Relaxed point defects in B (Pnnm)

Each is one defect in a periodic cell, named by the atoms that it adds and removes. Nearby atoms may have rearranged, and its site needn't be the most stable one. Unless it was free, the lattice is the bulk crystal's, which may come from another functional.

Ag in place of one B atom (AgB111, charge -2), loosely relaxed in r2SCAN:
112
Lattice="10.0631 0 0 5.0315 -5.5995 -6.9355 5.0315 5.5995 -6.9355" pbc="T T T"
B 16.851 -0.51 -11.873
B 18.37 0.514 -11.865
B 11.806 -0.516 -11.841
B 13.346 0.546 -11.834
B 8.364 -1.22 -11.286
B 13.386 -1.214 -11.274
B 11.756 1.234 -11.272
B 16.794 1.237 -11.292
B 16.875 -1.528 -10.461
B 9.212 -2.683 -10.428
B 14.245 -2.706 -10.419
B 11.829 -1.52 -10.411
B 10.883 -0.044 -10.403
B 14.265 0.045 -10.405
B 15.922 -0.043 -10.432
B 9.226 0.054 -10.411
B 8.287 1.52 -10.438
B 13.324 1.521 -10.382
B 10.902 2.689 -10.356
B 15.945 2.688 -10.425
B 16.797 1.237 -9.559
B 8.35 -1.231 -9.546
B 13.385 -1.242 -9.542
B 11.767 1.224 -9.529
B 6.709 -0.614 -9.043
B 11.807 -0.532 -8.968
B 13.348 0.512 -8.955
B 8.328 0.571 -8.987
B 15.828 -3.366 -8.394
B 10.806 -3.302 -8.393
B 14.297 -2.326 -8.394
B 9.3 -2.248 -8.395
B 10.831 2.3 -8.379
B 15.859 2.305 -8.403
B 14.34 3.34 -8.39
B 9.3 3.353 -8.389
B 5.76 -1.671 -7.91
B 9.249 1.634 -7.851
B 14.27 -4.07 -7.813
B 9.231 -4.016 -7.803
B 10.912 -1.562 -7.792
B 14.273 1.597 -7.8
B 5.849 4.061 -7.809
B 10.871 4.063 -7.807
B 8.396 -5.463 -6.968
Ag 6.949 -0.183 -6.956
B 13.456 0.102 -6.962
B 11.763 2.799 -6.953
B 11.74 5.497 -6.968
B 13.444 -5.487 -6.937
B 5.766 -4.332 -6.948
B 10.816 -4.307 -6.949
B 11.752 -2.864 -6.941
B 6.686 -2.826 -6.943
B 13.386 -2.79 -6.947
B 8.355 -2.713 -6.936
B 9.37 -1.287 -6.909
B 14.352 -1.318 -6.945
B 11.751 -0.103 -6.942
B 10.802 1.284 -6.94
B 5.71 1.434 -6.941
B 6.72 2.79 -6.933
B 8.378 2.888 -6.936
B 13.402 2.868 -6.944
B 9.315 4.348 -6.95
B 14.349 4.32 -6.941
B 6.693 5.501 -6.941
B 8.934 0.268 -6.737
B 14.269 -4.068 -6.088
B 9.231 -4.034 -6.076
B 10.923 -1.576 -6.081
B 14.269 1.592 -6.077
B 5.847 4.064 -6.074
B 10.883 4.074 -6.086
B 5.756 -1.677 -5.975
B 9.313 1.707 -6.022
B 5.766 -3.373 -5.494
B 10.811 -3.32 -5.495
B 4.231 -2.333 -5.497
B 9.301 -2.287 -5.47
B 5.788 2.299 -5.476
B 10.866 2.328 -5.508
B 4.271 3.34 -5.492
B 9.309 3.375 -5.489
B 11.815 -0.53 -4.92
B 8.293 0.505 -4.935
B 13.36 0.525 -4.919
B 6.691 -0.642 -4.839
B 11.774 1.23 -4.356
B 8.342 -1.275 -4.321
B 3.324 -1.234 -4.345
B 6.713 1.234 -4.334
B 4.177 -2.7 -3.502
B 11.828 -1.52 -3.479
B 4.2 0.046 -3.469
B 9.223 0.042 -3.495
B 10.883 -0.048 -3.494
B 3.261 1.524 -3.48
B 8.295 1.507 -3.504
B 5.88 2.691 -3.453
B 10.911 2.697 -3.501
B 9.217 -2.69 -3.418
B 6.799 -1.536 -3.408
B 5.857 -0.051 -3.445
B 3.318 -1.227 -2.61
B 8.366 -1.223 -2.597
B 6.736 1.242 -2.613
B 11.749 1.231 -2.618
B 1.737 -0.525 -2.045
B 6.791 -0.506 -2.007
B 3.269 0.532 -2.042
B 8.314 0.518 -2.042

Ag in place of one B atom (AgB111), loosely relaxed in r2SCAN:
112
Lattice="10.0631 0 0 5.0315 -5.5995 -6.9355 5.0315 5.5995 -6.9355" pbc="T T T"
B 16.847 -0.511 -11.875
B 18.367 0.514 -11.876
B 11.799 -0.511 -11.841
B 13.336 0.543 -11.84
B 8.358 -1.216 -11.287
B 13.381 -1.215 -11.271
B 11.757 1.235 -11.266
B 16.79 1.234 -11.305
B 16.866 -1.523 -10.453
B 8.278 1.53 -10.456
B 9.2 -2.678 -10.444
B 14.234 -2.689 -10.386
B 11.823 -1.515 -10.408
B 10.877 -0.038 -10.403
B 14.261 0.049 -10.411
B 15.912 -0.038 -10.444
B 9.222 0.059 -10.42
B 13.318 1.525 -10.389
B 10.901 2.686 -10.394
B 15.946 2.691 -10.432
B 16.789 1.241 -9.576
B 8.344 -1.214 -9.546
B 13.377 -1.233 -9.54
B 11.762 1.229 -9.526
B 6.689 -0.592 -9.048
B 11.798 -0.525 -8.965
B 13.347 0.513 -8.963
B 8.326 0.594 -9.012
B 10.812 -3.308 -8.392
B 15.829 -3.346 -8.391
B 14.289 -2.326 -8.388
B 9.286 -2.245 -8.389
B 10.827 2.299 -8.384
B 15.851 2.316 -8.428
B 9.301 3.346 -8.39
B 14.331 3.339 -8.398
B 5.761 -1.655 -7.89
B 9.223 1.637 -7.88
B 14.272 -4.065 -7.817
B 9.226 -4.008 -7.812
B 10.9 -1.585 -7.808
B 14.295 1.566 -7.816
B 5.84 4.048 -7.819
B 10.882 4.039 -7.81
B 8.398 -5.47 -6.961
B 10.798 -4.326 -6.958
Ag 7.084 -0.176 -6.988
B 13.456 0.097 -6.965
B 9.323 4.347 -6.952
B 11.726 5.484 -6.969
B 13.432 -5.484 -6.94
B 5.77 -4.339 -6.947
B 11.749 -2.874 -6.948
B 6.683 -2.837 -6.941
B 13.392 -2.794 -6.946
B 8.356 -2.725 -6.932
B 9.393 -1.303 -6.899
B 14.353 -1.315 -6.944
B 11.761 -0.109 -6.92
B 10.758 1.254 -6.929
B 5.729 1.422 -6.949
B 6.727 2.759 -6.936
B 11.751 2.76 -6.947
B 13.417 2.832 -6.943
B 8.385 2.894 -6.93
B 14.34 4.307 -6.943
B 6.695 5.485 -6.933
B 9.106 0.301 -6.68
B 14.271 -4.065 -6.084
B 9.23 -4.028 -6.073
B 10.915 -1.611 -6.064
B 14.295 1.559 -6.067
B 5.835 4.048 -6.068
B 10.893 4.061 -6.084
B 5.766 -1.653 -5.997
B 9.289 1.742 -5.968
B 5.763 -3.354 -5.498
B 10.824 -3.335 -5.506
B 4.23 -2.33 -5.503
B 9.294 -2.302 -5.47
B 5.787 2.305 -5.459
B 10.869 2.341 -5.485
B 4.267 3.337 -5.487
B 9.314 3.395 -5.485
B 6.678 -0.617 -4.851
B 11.817 -0.523 -4.925
B 8.303 0.513 -4.915
B 13.364 0.521 -4.913
B 11.771 1.236 -4.36
B 8.333 -1.253 -4.324
B 3.322 -1.23 -4.344
B 6.711 1.233 -4.333
B 4.168 -2.688 -3.517
B 11.826 -1.518 -3.488
B 4.2 0.045 -3.463
B 9.224 0.044 -3.485
B 10.88 -0.042 -3.498
B 3.257 1.526 -3.48
B 8.292 1.518 -3.494
B 9.205 -2.685 -3.432
B 6.791 -1.53 -3.418
B 5.851 -0.047 -3.442
B 5.879 2.696 -3.433
B 10.908 2.697 -3.443
B 3.313 -1.229 -2.609
B 8.357 -1.219 -2.597
B 6.737 1.238 -2.613
B 11.758 1.229 -2.625
B 1.729 -0.521 -2.05
B 6.788 -0.509 -2.008
B 3.268 0.532 -2.038
B 8.315 0.52 -2.036

Ag in place of one B atom (AgB111, charge +2), loosely relaxed in r2SCAN:
112
Lattice="10.0631 0 0 5.0315 -5.5995 -6.9355 5.0315 5.5995 -6.9355" pbc="T T T"
B 16.842 -0.51 -11.868
B 18.378 0.524 -11.857
B 11.794 -0.518 -11.84
B 13.333 0.529 -11.848
B 8.356 -1.227 -11.282
B 13.374 -1.22 -11.269
B 11.755 1.225 -11.271
B 16.798 1.231 -11.292
B 9.195 -2.686 -10.415
B 14.228 -2.678 -10.383
B 11.824 -1.52 -10.402
B 16.867 -1.533 -10.441
B 9.232 0.042 -10.413
B 10.879 -0.044 -10.399
B 14.258 0.048 -10.414
B 15.907 -0.037 -10.44
B 8.28 1.534 -10.414
B 13.312 1.524 -10.408
B 10.908 2.683 -10.442
B 15.946 2.687 -10.449
B 8.346 -1.224 -9.552
B 16.78 1.227 -9.561
B 13.379 -1.228 -9.536
B 11.76 1.231 -9.532
B 6.701 -0.577 -9.028
B 11.804 -0.523 -8.964
B 8.316 0.538 -8.987
B 13.344 0.519 -8.974
B 10.829 -3.332 -8.383
B 15.825 -3.337 -8.39
B 9.294 -2.282 -8.392
B 14.293 -2.316 -8.389
B 10.84 2.317 -8.404
B 15.848 2.308 -8.418
B 14.315 3.341 -8.389
B 9.304 3.367 -8.397
B 5.767 -1.632 -7.879
B 9.255 1.666 -7.892
B 14.271 -4.057 -7.813
B 9.235 -4.021 -7.815
B 10.911 -1.618 -7.819
B 14.253 1.575 -7.826
B 5.829 4.049 -7.824
B 10.881 4.041 -7.816
Ag 7.099 -0.08 -6.952
B 8.394 -5.468 -6.949
B 13.437 -5.473 -6.944
B 5.771 -4.33 -6.942
B 10.795 -4.337 -6.947
B 11.757 -2.885 -6.944
B 6.683 -2.822 -6.941
B 13.397 -2.782 -6.943
B 8.356 -2.738 -6.937
B 9.405 -1.339 -6.93
B 14.347 -1.303 -6.942
B 11.734 -0.131 -6.928
B 13.425 0.094 -6.948
B 9.268 0.283 -6.854
B 10.774 1.282 -6.937
B 5.666 1.449 -6.944
B 6.713 2.775 -6.942
B 11.744 2.764 -6.94
B 13.404 2.847 -6.94
B 8.378 2.881 -6.94
B 9.311 4.344 -6.944
B 14.344 4.314 -6.941
B 6.695 5.495 -6.937
B 11.718 5.471 -6.941
B 14.271 -4.057 -6.071
B 9.237 -4.028 -6.068
B 10.916 -1.625 -6.062
B 14.255 1.573 -6.056
B 5.829 4.048 -6.062
B 10.881 4.048 -6.074
B 5.769 -1.632 -6.012
B 9.269 1.704 -5.971
B 5.763 -3.34 -5.494
B 10.833 -3.343 -5.504
B 4.232 -2.319 -5.496
B 9.3 -2.303 -5.483
B 5.788 2.303 -5.468
B 10.852 2.332 -5.471
B 4.254 3.338 -5.493
B 9.309 3.384 -5.482
B 6.707 -0.572 -4.867
B 11.811 -0.523 -4.919
B 8.325 0.52 -4.905
B 13.35 0.521 -4.909
B 11.762 1.231 -4.352
B 3.319 -1.229 -4.344
B 8.346 -1.233 -4.327
B 6.719 1.226 -4.334
B 4.165 -2.68 -3.506
B 9.198 -2.689 -3.483
B 11.826 -1.522 -3.482
B 4.198 0.047 -3.468
B 5.846 -0.037 -3.451
B 9.236 0.035 -3.47
B 10.882 -0.046 -3.486
B 3.25 1.524 -3.474
B 8.287 1.53 -3.48
B 6.802 -1.534 -3.45
B 5.882 2.691 -3.42
B 10.911 2.685 -3.435
B 3.312 -1.224 -2.611
B 8.355 -1.23 -2.6
B 6.739 1.231 -2.603
B 11.757 1.225 -2.615
B 1.73 -0.522 -2.043
B 6.777 -0.517 -2.019
B 3.27 0.525 -2.035
B 8.316 0.521 -2.032

Ag in place of one B atom (AgB111, charge -1, atomic moments summing to 0.7 μB), loosely relaxed in r2SCAN:
112
Lattice="10.0631 0 0 5.0315 -5.5995 -6.9355 5.0315 5.5995 -6.9355" pbc="T T T"
B 16.849 -0.507 -11.872
B 18.37 0.519 -11.86
B 11.801 -0.509 -11.842
B 13.343 0.546 -11.84
B 8.363 -1.214 -11.283
B 13.382 -1.213 -11.274
B 11.758 1.238 -11.269
B 16.795 1.238 -11.291
B 16.871 -1.523 -10.454
B 9.208 -2.677 -10.434
B 14.237 -2.693 -10.415
B 11.824 -1.514 -10.409
B 10.881 -0.037 -10.399
B 14.265 0.049 -10.41
B 15.919 -0.04 -10.434
B 9.224 0.06 -10.404
B 8.282 1.525 -10.425
B 13.325 1.526 -10.391
B 10.906 2.689 -10.374
B 15.944 2.693 -10.437
B 16.787 1.242 -9.559
B 8.35 -1.23 -9.546
B 13.38 -1.235 -9.544
B 11.77 1.232 -9.53
B 6.704 -0.606 -9.042
B 11.806 -0.526 -8.967
B 13.35 0.518 -8.963
B 8.324 0.569 -8.974
B 15.829 -3.353 -8.394
B 10.811 -3.303 -8.395
B 14.29 -2.324 -8.391
B 9.296 -2.25 -8.397
B 10.842 2.308 -8.376
B 15.849 2.318 -8.42
B 14.333 3.349 -8.398
B 9.294 3.352 -8.389
B 5.761 -1.663 -7.904
B 9.258 1.655 -7.86
B 14.27 -4.064 -7.82
B 9.231 -4.011 -7.811
B 10.912 -1.576 -7.803
B 14.267 1.593 -7.81
B 5.843 4.062 -7.818
B 10.876 4.053 -7.813
B 8.399 -5.463 -6.962
B 10.809 -4.314 -6.955
Ag 6.99 -0.157 -6.959
B 13.453 0.103 -6.96
B 11.763 2.798 -6.953
B 11.733 5.494 -6.971
B 13.437 -5.478 -6.944
B 5.77 -4.333 -6.95
B 11.753 -2.87 -6.946
B 6.687 -2.83 -6.947
B 13.39 -2.791 -6.947
B 8.359 -2.714 -6.941
B 9.386 -1.29 -6.917
B 14.353 -1.312 -6.945
B 11.756 -0.11 -6.936
B 10.787 1.272 -6.94
B 5.694 1.453 -6.945
B 6.719 2.784 -6.938
B 8.379 2.887 -6.934
B 13.406 2.869 -6.948
B 14.343 4.325 -6.946
B 9.319 4.351 -6.948
B 6.695 5.496 -6.939
B 8.99 0.279 -6.772
B 14.27 -4.065 -6.083
B 9.231 -4.025 -6.078
B 10.922 -1.592 -6.079
B 14.264 1.59 -6.075
B 5.84 4.064 -6.074
B 10.886 4.066 -6.082
B 5.762 -1.666 -5.988
B 9.31 1.715 -6.012
B 5.768 -3.36 -5.501
B 10.818 -3.321 -5.502
B 4.23 -2.331 -5.504
B 9.296 -2.284 -5.478
B 5.78 2.314 -5.469
B 10.873 2.331 -5.509
B 4.267 3.349 -5.492
B 9.307 3.377 -5.493
B 11.817 -0.522 -4.928
B 8.299 0.517 -4.948
B 13.361 0.527 -4.92
B 6.686 -0.628 -4.848
B 11.775 1.238 -4.362
B 8.341 -1.263 -4.332
B 3.321 -1.231 -4.346
B 6.709 1.24 -4.342
B 4.171 -2.691 -3.502
B 11.825 -1.515 -3.489
B 4.201 0.047 -3.471
B 5.855 -0.045 -3.452
B 10.88 -0.039 -3.503
B 9.222 0.05 -3.504
B 3.263 1.527 -3.483
B 8.29 1.515 -3.511
B 10.912 2.698 -3.474
B 9.211 -2.683 -3.436
B 6.797 -1.528 -3.419
B 5.879 2.695 -3.447
B 3.313 -1.224 -2.613
B 8.365 -1.215 -2.607
B 6.737 1.245 -2.621
B 11.756 1.232 -2.626
B 1.73 -0.518 -2.053
B 6.791 -0.502 -2.014
B 3.272 0.535 -2.044
B 8.312 0.523 -2.048

Ag in place of one B atom (AgB111, charge +1, atomic moments summing to 0.7 μB), loosely relaxed in r2SCAN:
112
Lattice="10.0631 0 0 5.0315 -5.5995 -6.9355 5.0315 5.5995 -6.9355" pbc="T T T"
B 16.843 -0.509 -11.876
B 18.376 0.522 -11.865
B 11.795 -0.514 -11.842
B 13.334 0.534 -11.844
B 8.356 -1.221 -11.287
B 13.375 -1.217 -11.269
B 11.755 1.23 -11.27
B 16.794 1.232 -11.297
B 16.867 -1.53 -10.455
B 9.196 -2.682 -10.44
B 14.231 -2.683 -10.385
B 11.824 -1.518 -10.408
B 9.228 0.049 -10.415
B 10.878 -0.042 -10.401
B 14.258 0.048 -10.413
B 15.908 -0.04 -10.446
B 8.276 1.531 -10.431
B 13.314 1.523 -10.399
B 10.905 2.682 -10.418
B 15.948 2.686 -10.424
B 8.341 -1.219 -9.552
B 16.781 1.228 -9.568
B 13.378 -1.23 -9.538
B 11.76 1.228 -9.53
B 6.69 -0.595 -9.043
B 11.801 -0.525 -8.965
B 13.347 0.518 -8.966
B 8.311 0.558 -8.999
B 10.825 -3.322 -8.389
B 15.828 -3.343 -8.39
B 9.29 -2.263 -8.385
B 14.294 -2.319 -8.388
B 10.827 2.304 -8.396
B 15.846 2.318 -8.412
B 14.315 3.344 -8.387
B 9.3 3.355 -8.392
B 5.77 -1.644 -7.889
B 9.236 1.639 -7.88
B 14.27 -4.058 -7.814
B 9.236 -4.015 -7.816
B 10.907 -1.605 -7.814
B 14.267 1.586 -7.82
B 10.873 4.039 -7.814
B 5.828 4.055 -7.821
B 8.393 -5.469 -6.956
B 10.797 -4.334 -6.955
Ag 7.114 -0.129 -6.983
B 13.442 0.1 -6.954
B 11.723 5.478 -6.954
B 13.433 -5.475 -6.941
B 5.767 -4.333 -6.945
B 11.756 -2.882 -6.948
B 6.687 -2.832 -6.941
B 13.397 -2.781 -6.944
B 8.36 -2.739 -6.931
B 9.408 -1.328 -6.908
B 14.356 -1.303 -6.944
B 11.747 -0.119 -6.917
B 10.771 1.271 -6.933
B 5.688 1.436 -6.945
B 6.714 2.784 -6.939
B 11.739 2.766 -6.942
B 13.398 2.845 -6.941
B 8.377 2.886 -6.938
B 9.314 4.346 -6.949
B 14.336 4.321 -6.941
B 6.693 5.495 -6.934
B 9.205 0.285 -6.718
B 14.27 -4.057 -6.079
B 9.241 -4.032 -6.069
B 10.921 -1.626 -6.06
B 14.268 1.583 -6.062
B 5.826 4.055 -6.066
B 10.878 4.058 -6.081
B 5.776 -1.642 -6.006
B 9.279 1.732 -5.969
B 5.764 -3.348 -5.498
B 10.835 -3.346 -5.506
B 4.237 -2.321 -5.5
B 9.302 -2.312 -5.475
B 5.784 2.312 -5.475
B 10.86 2.34 -5.475
B 4.254 3.341 -5.497
B 9.312 3.396 -5.483
B 6.697 -0.601 -4.862
B 11.817 -0.525 -4.921
B 8.317 0.502 -4.914
B 13.358 0.521 -4.914
B 11.767 1.231 -4.356
B 3.323 -1.23 -4.343
B 8.338 -1.246 -4.322
B 6.718 1.222 -4.34
B 4.165 -2.685 -3.511
B 9.201 -2.688 -3.458
B 11.827 -1.521 -3.482
B 4.2 0.046 -3.467
B 9.233 0.034 -3.477
B 10.883 -0.046 -3.492
B 3.253 1.524 -3.479
B 8.292 1.522 -3.493
B 6.798 -1.535 -3.432
B 5.85 -0.042 -3.449
B 5.882 2.692 -3.44
B 10.909 2.69 -3.439
B 3.313 -1.226 -2.609
B 8.355 -1.226 -2.595
B 6.741 1.234 -2.613
B 11.757 1.227 -2.62
B 1.729 -0.52 -2.045
B 6.781 -0.514 -2.013
B 3.27 0.529 -2.037
B 8.321 0.523 -2.038

Ag in place of one B atom (AgB111, charge +4), loosely relaxed in r2SCAN:
112
Lattice="10.0631 0 0 5.0315 -5.5995 -6.9355 5.0315 5.5995 -6.9355" pbc="T T T"
B 11.833 -0.582 -11.801
B 16.834 -0.501 -11.84
B 13.337 0.534 -11.831
B 18.354 0.527 -11.845
B 8.349 -1.215 -11.27
B 11.75 1.216 -11.295
B 16.785 1.23 -11.275
B 13.404 -1.239 -11.226
B 9.191 -2.677 -10.366
B 11.823 -1.542 -10.366
B 16.88 -1.507 -10.415
B 10.872 -0.057 -10.401
B 9.229 0.049 -10.408
B 15.908 -0.042 -10.398
B 14.259 0.056 -10.393
B 8.285 1.534 -10.414
B 13.306 1.54 -10.397
B 10.94 2.68 -10.369
B 15.938 2.669 -10.43
B 14.191 -2.677 -10.264
B 8.346 -1.209 -9.532
B 13.356 -1.2 -9.504
B 11.748 1.228 -9.541
B 16.79 1.241 -9.539
B 6.765 -0.501 -8.967
B 8.31 0.54 -8.967
B 13.334 0.539 -8.951
B 11.784 -0.521 -8.949
B 15.728 -3.137 -8.689
B 10.828 -3.327 -8.38
B 9.289 -2.275 -8.391
B 14.246 -2.236 -8.371
B 10.813 2.294 -8.376
B 15.837 2.287 -8.396
B 9.304 3.331 -8.411
B 14.3 3.318 -8.383
B 14.141 -3.974 -7.852
B 5.807 4.024 -7.874
B 9.26 -4.029 -7.811
B 10.869 -1.575 -7.812
B 5.818 -1.54 -7.819
B 9.218 1.582 -7.795
B 14.279 1.585 -7.802
B 10.885 4.05 -7.813
Ag 6.066 -4.792 -7.214
B 8.492 -5.421 -6.954
B 8.391 -2.756 -6.954
B 13.458 -5.423 -6.929
B 10.827 -4.319 -6.935
B 11.728 -2.845 -6.94
B 6.734 -2.736 -6.93
B 13.385 -2.718 -6.913
B 9.321 -1.28 -6.941
B 14.339 -1.241 -6.926
B 6.7 -0.106 -6.924
B 11.702 -0.111 -6.928
B 8.401 0.108 -6.94
B 13.432 0.162 -6.944
B 5.769 1.281 -6.931
B 10.788 1.291 -6.916
B 6.682 2.803 -6.929
B 11.744 2.778 -6.922
B 8.387 2.882 -6.905
B 13.402 2.869 -6.926
B 9.334 4.329 -6.93
B 14.365 4.348 -6.93
B 11.737 5.48 -6.935
B 7.379 4.476 -6.575
B 9.253 -4.027 -6.061
B 14.211 -3.991 -6.051
B 5.808 -1.557 -6.072
B 10.866 -1.579 -6.075
B 14.269 1.58 -6.053
B 10.885 4.062 -6.053
B 9.22 1.583 -6.04
B 5.782 3.983 -5.991
B 5.78 -3.287 -5.459
B 10.826 -3.322 -5.492
B 4.242 -2.279 -5.478
B 9.28 -2.281 -5.496
B 5.756 2.258 -5.462
B 10.816 2.309 -5.457
B 4.232 3.312 -5.463
B 9.323 3.326 -5.42
B 6.766 -0.514 -4.908
B 11.807 -0.527 -4.944
B 8.3 0.534 -4.909
B 13.343 0.527 -4.911
B 11.767 1.196 -4.361
B 3.307 -1.226 -4.342
B 8.342 -1.223 -4.34
B 6.721 1.231 -4.334
B 4.152 -2.672 -3.512
B 9.188 -2.677 -3.5
B 6.8 -1.523 -3.47
B 11.81 -1.538 -3.523
B 5.841 -0.054 -3.476
B 10.871 -0.065 -3.519
B 4.194 0.037 -3.466
B 9.223 0.042 -3.48
B 8.281 1.519 -3.453
B 11.017 2.656 -3.538
B 3.255 1.528 -3.443
B 5.88 2.667 -3.432
B 3.302 -1.231 -2.602
B 8.349 -1.227 -2.598
B 6.715 1.218 -2.599
B 11.737 1.191 -2.614
B 1.68 -0.591 -2.092
B 6.762 -0.525 -2.039
B 3.265 0.49 -2.029
B 8.276 0.505 -2.034

Ag in place of one B atom (AgB111, charge +3, atomic moments summing to 0.7 μB), relaxed in r2SCAN:
112
Lattice="10.0631 0 0 5.0315 -5.5995 -6.9355 5.0315 5.5995 -6.9355" pbc="T T T"
B 11.835 -0.587 -11.806
B 16.832 -0.507 -11.844
B 13.343 0.538 -11.839
B 18.352 0.531 -11.847
B 8.346 -1.221 -11.274
B 11.755 1.218 -11.308
B 16.787 1.232 -11.28
B 13.405 -1.242 -11.243
B 15.938 2.678 -10.451
B 9.193 -2.679 -10.369
B 11.833 -1.545 -10.373
B 16.867 -1.508 -10.411
B 10.877 -0.061 -10.407
B 9.229 0.048 -10.414
B 15.91 -0.037 -10.406
B 14.261 0.052 -10.406
B 8.287 1.532 -10.417
B 13.31 1.537 -10.404
B 10.94 2.684 -10.369
B 14.224 -2.688 -10.342
B 11.754 1.224 -9.556
B 8.346 -1.211 -9.541
B 13.379 -1.216 -9.514
B 16.791 1.247 -9.547
B 6.766 -0.494 -8.974
B 11.798 -0.528 -8.96
B 8.309 0.539 -8.972
B 13.342 0.531 -8.963
B 15.825 -3.139 -8.573
B 10.834 -3.324 -8.387
B 9.295 -2.272 -8.397
B 14.288 -2.264 -8.386
B 10.811 2.298 -8.397
B 15.843 2.287 -8.402
B 9.305 3.332 -8.423
B 14.305 3.316 -8.391
B 5.808 4.023 -7.885
B 9.265 -4.024 -7.816
B 14.16 -3.989 -7.825
B 10.873 -1.57 -7.821
B 5.816 -1.52 -7.818
B 9.224 1.582 -7.81
B 14.284 1.58 -7.811
B 10.894 4.049 -7.823
Ag 6.102 -4.832 -7.2
B 8.503 -5.426 -6.968
B 6.738 -2.736 -6.991
B 8.391 -2.742 -6.96
B 9.327 -1.273 -6.952
B 8.405 0.112 -6.951
B 13.434 0.152 -6.951
B 13.465 -5.434 -6.92
B 10.828 -4.315 -6.942
B 11.733 -2.837 -6.947
B 13.385 -2.715 -6.921
B 14.338 -1.252 -6.932
B 6.706 -0.108 -6.945
B 11.707 -0.106 -6.938
B 5.775 1.278 -6.937
B 10.792 1.294 -6.944
B 6.689 2.806 -6.937
B 11.747 2.773 -6.943
B 8.391 2.884 -6.921
B 13.405 2.861 -6.939
B 9.344 4.326 -6.945
B 14.364 4.34 -6.935
B 11.744 5.49 -6.936
B 7.398 4.477 -6.555
B 9.252 -4.019 -6.072
B 5.831 -1.566 -6.076
B 10.868 -1.571 -6.083
B 9.229 1.584 -6.056
B 14.272 1.572 -6.064
B 10.889 4.055 -6.063
B 14.195 -3.99 -6.04
B 5.784 3.976 -6
B 5.771 -3.313 -5.484
B 10.827 -3.316 -5.502
B 4.238 -2.284 -5.492
B 9.283 -2.275 -5.507
B 5.758 2.253 -5.47
B 10.835 2.296 -5.487
B 4.232 3.307 -5.473
B 9.33 3.325 -5.443
B 11.809 -0.51 -4.952
B 6.763 -0.525 -4.91
B 8.302 0.53 -4.92
B 13.349 0.532 -4.914
B 11.77 1.224 -4.365
B 3.31 -1.221 -4.35
B 8.344 -1.224 -4.346
B 6.723 1.224 -4.342
B 4.158 -2.677 -3.532
B 9.192 -2.677 -3.503
B 6.806 -1.522 -3.469
B 11.812 -1.529 -3.533
B 5.847 -0.054 -3.474
B 4.199 0.038 -3.47
B 9.228 0.048 -3.49
B 10.876 -0.048 -3.527
B 8.284 1.522 -3.473
B 10.952 2.684 -3.499
B 3.255 1.525 -3.449
B 5.884 2.668 -3.444
B 3.303 -1.232 -2.612
B 8.357 -1.222 -2.605
B 6.726 1.221 -2.607
B 11.745 1.209 -2.623
B 1.681 -0.582 -2.104
B 6.775 -0.519 -2.041
B 3.265 0.488 -2.037
B 8.298 0.519 -2.045

Ag in place of one B atom (AgB111, charge -4), loosely relaxed in r2SCAN:
112
Lattice="10.0631 0 0 5.0315 -5.5995 -6.9355 5.0315 5.5995 -6.9355" pbc="T T T"
B 13.553 0.193 -13.597
B 13.291 0.463 -11.855
B 18.347 0.555 -11.855
B 16.831 -0.51 -11.847
B 11.854 -0.648 -11.733
B 8.344 -1.211 -11.284
B 11.732 1.246 -11.283
B 16.775 1.242 -11.286
B 13.421 -1.334 -11.14
B 14.253 -2.719 -10.468
B 9.199 -2.684 -10.432
B 16.851 -1.494 -10.407
B 10.885 -0.065 -10.403
B 14.233 0.047 -10.408
B 15.899 -0.037 -10.41
B 9.22 0.061 -10.422
B 8.281 1.538 -10.417
B 13.304 1.506 -10.433
B 10.889 2.722 -10.427
B 15.924 2.705 -10.435
B 15.932 -2.866 -10.289
B 11.824 -1.541 -10.324
B 8.346 -1.201 -9.551
B 16.777 1.249 -9.555
B 11.737 1.267 -9.567
B 13.409 -1.271 -9.468
B 6.761 -0.503 -8.972
B 8.309 0.554 -8.988
B 13.304 0.557 -8.961
B 11.816 -0.509 -8.927
B 15.817 -3.159 -8.481
B 10.79 -3.277 -8.4
B 9.316 -2.227 -8.414
B 10.745 2.323 -8.412
B 15.807 2.273 -8.413
B 14.303 3.324 -8.396
B 9.295 3.39 -8.375
B 14.276 -2.261 -8.335
B 5.795 4.014 -7.893
B 9.213 -4.04 -7.837
B 14.163 -3.972 -7.829
B 5.825 -1.55 -7.806
B 10.873 -1.504 -7.803
B 9.222 1.541 -7.806
B 14.242 1.555 -7.816
B 10.919 4.114 -7.772
Ag 6.12 -4.902 -7.208
B 10.815 -4.265 -6.978
B 6.733 -2.774 -6.955
B 11.725 -2.794 -6.956
B 8.383 -2.703 -6.98
B 9.316 -1.247 -6.962
B 6.688 -0.125 -6.954
B 5.753 1.263 -6.984
B 10.827 1.329 -6.971
B 6.688 2.78 -6.96
B 11.738 2.768 -6.963
B 13.46 -5.44 -6.913
B 13.369 -2.726 -6.902
B 14.34 -1.288 -6.885
B 11.754 -0.053 -6.941
B 8.393 0.139 -6.944
B 13.433 0.095 -6.876
B 13.387 2.841 -6.95
B 8.341 2.92 -6.892
B 9.281 4.337 -6.852
B 14.343 4.321 -6.935
B 11.715 5.537 -6.932
B 7.406 4.697 -6.397
B 9.269 -3.962 -6.123
B 14.215 -3.998 -6.052
B 5.842 -1.584 -6.05
B 10.862 -1.525 -6.087
B 9.212 1.536 -6.102
B 14.275 1.562 -6.087
B 5.806 3.971 -6.056
B 10.914 4.091 -6.086
B 5.784 -3.309 -5.474
B 10.818 -3.295 -5.522
B 4.26 -2.319 -5.465
B 9.286 -2.258 -5.514
B 5.775 2.228 -5.516
B 10.801 2.264 -5.486
B 4.253 3.315 -5.49
B 9.379 3.279 -5.42
B 6.757 -0.528 -4.916
B 11.81 -0.507 -4.945
B 8.298 0.529 -4.924
B 13.324 0.527 -4.941
B 6.706 1.242 -4.366
B 11.742 1.253 -4.38
B 3.313 -1.219 -4.339
B 8.338 -1.218 -4.339
B 9.193 -2.703 -3.561
B 4.172 -2.673 -3.492
B 6.782 -1.504 -3.475
B 11.824 -1.512 -3.52
B 5.84 -0.041 -3.484
B 10.883 -0.03 -3.511
B 4.182 0.058 -3.492
B 9.217 0.054 -3.483
B 3.239 1.532 -3.52
B 8.282 1.517 -3.495
B 5.852 2.696 -3.372
B 3.303 -1.199 -2.585
B 8.35 -1.232 -2.606
B 6.72 1.236 -2.628
B 11.767 1.24 -2.634
B 1.696 -0.579 -2.093
B 3.292 0.576 -2.077
B 6.769 -0.514 -2.038
B 8.275 0.57 -2.042
